Relaxed surfaces of YHgCd2 (Cmcm)

Miller indices refer to the conventional cell with roughly a = 6.4 Å, b = 12.1 Å, c = 4.9 Å. A slab's termination, or an adsorbate's site, needn't be the most stable one. Unless it was free, the lattice is the bulk crystal's, which may come from another functional.

A (110) slab with H added as an adsorbate (Cd8HHg4Y4), relaxed in RPBE with the first 10 atoms held:
17
Lattice="5.0257 0 0 0 6.8921 0 0 0 24.9419" pbc="T T F"
Cd 1.256 3.038 6.526
Hg 1.256 6.609 6.533
Cd 3.769 1.499 7.18
Y 3.769 4.95 7.352
Cd 1.256 4.58 9.337
Y 1.256 1.07 9.425
Cd 3.769 3.055 10.153
Hg 3.769 6.317 10.306
Hg 1.256 2.898 12.136
Cd 1.256 6.16 12.289
Cd 3.767 4.597 13.004
Y 3.757 1.195 13.065
Y 1.256 4.28 15.094
Cd 1.208 0.879 15.251
Hg 3.738 2.616 15.92
Cd 3.775 6.085 15.859
H 1.846 5.868 16.45

A (110) slab with H added as an adsorbate (Cd8HHg4Y4), relaxed in RPBE with the first 10 atoms held:
17
Lattice="5.0257 0 0 0 6.8921 0 0 0 24.9419" pbc="T T F"
Cd 1.256 3.038 6.526
Hg 1.256 6.609 6.533
Cd 3.769 1.499 7.18
Y 3.769 4.95 7.352
Cd 1.256 4.58 9.337
Y 1.256 1.07 9.425
Cd 3.769 3.055 10.153
Hg 3.769 6.317 10.306
Hg 1.256 2.898 12.136
Cd 1.256 6.16 12.289
Cd 3.846 4.64 13.067
Y 3.727 1.279 13.21
H 2.556 2.008 14.908
Y 1.478 3.888 15.047
Cd 1.322 0.296 15.403
Cd 3.882 5.762 16.085
Hg 4.314 2.45 16.668

A (110) slab with O added as an adsorbate (Cd8Hg4OY4), relaxed in RPBE with the first 10 atoms held:
17
Lattice="5.0257 0 0 0 6.8921 0 0 0 24.9419" pbc="T T F"
Cd 1.256 3.038 6.526
Hg 1.256 6.609 6.533
Cd 3.769 1.499 7.18
Y 3.769 4.95 7.352
Cd 1.256 4.58 9.337
Y 1.256 1.07 9.425
Cd 3.769 3.055 10.153
Hg 3.769 6.317 10.306
Hg 1.256 2.898 12.136
Cd 1.256 6.16 12.289
Cd 3.702 4.673 13.131
Y 3.792 1.274 13.221
O 4.62 1.729 15.09
Y 0.866 3.347 15.192
Cd 1.045 6.594 15.35
Cd 3.481 5.219 16.433
Hg 2.488 1.818 17.654

A (110) slab with O added as an adsorbate (Cd8Hg4OY4), relaxed in RPBE with the first 10 atoms held:
17
Lattice="5.0257 0 0 0 6.8921 0 0 0 24.9419" pbc="T T F"
Cd 1.256 3.038 6.526
Hg 1.256 6.609 6.533
Cd 3.769 1.499 7.18
Y 3.769 4.95 7.352
Cd 1.256 4.58 9.337
Y 1.256 1.07 9.425
Cd 3.769 3.055 10.153
Hg 3.769 6.317 10.306
Hg 1.256 2.898 12.136
Cd 1.256 6.16 12.289
Cd 3.769 4.715 13.152
Y 3.769 1.301 13.285
O 3.769 2.598 14.928
Y 1.256 2.993 15.225
Cd 1.256 6.433 15.295
Cd 3.769 5.314 16.457
Hg 3.769 1.527 18.029

A (110) slab with O added as an adsorbate (Cd8Hg4OY4), relaxed in RPBE with the first 10 atoms held:
17
Lattice="5.0257 0 0 0 6.8921 0 0 0 24.9419" pbc="T T F"
Cd 1.256 3.038 6.526
Hg 1.256 6.609 6.533
Cd 3.769 1.499 7.18
Y 3.769 4.95 7.352
Cd 1.256 4.58 9.337
Y 1.256 1.07 9.425
Cd 3.769 3.055 10.153
Hg 3.769 6.317 10.306
Hg 1.256 2.898 12.136
Cd 1.256 6.16 12.289
Y 3.761 1.184 13.089
Cd 3.768 4.609 13.057
Y 1.27 4.303 15.231
Cd 1.225 0.908 15.331
Cd 3.759 6.232 15.896
Hg 3.775 2.562 15.973
O 1.618 5.747 16.574

A (110) slab with O added as an adsorbate (Cd8Hg4OY4), relaxed in RPBE with the first 10 atoms held:
17
Lattice="5.0257 0 0 0 6.8921 0 0 0 24.9419" pbc="T T F"
Cd 1.256 3.038 6.526
Hg 1.256 6.609 6.533
Cd 3.769 1.499 7.18
Y 3.769 4.95 7.352
Cd 1.256 4.58 9.337
Y 1.256 1.07 9.425
Cd 3.769 3.055 10.153
Hg 3.769 6.317 10.306
Hg 1.256 2.898 12.136
Cd 1.256 6.16 12.289
Y 3.769 1.173 13.106
Cd 3.769 4.612 13.063
Y 1.256 4.274 15.211
Cd 1.256 0.913 15.38
Cd 3.769 6.166 15.941
Hg 3.769 2.54 15.989
O 1.256 5.761 16.553
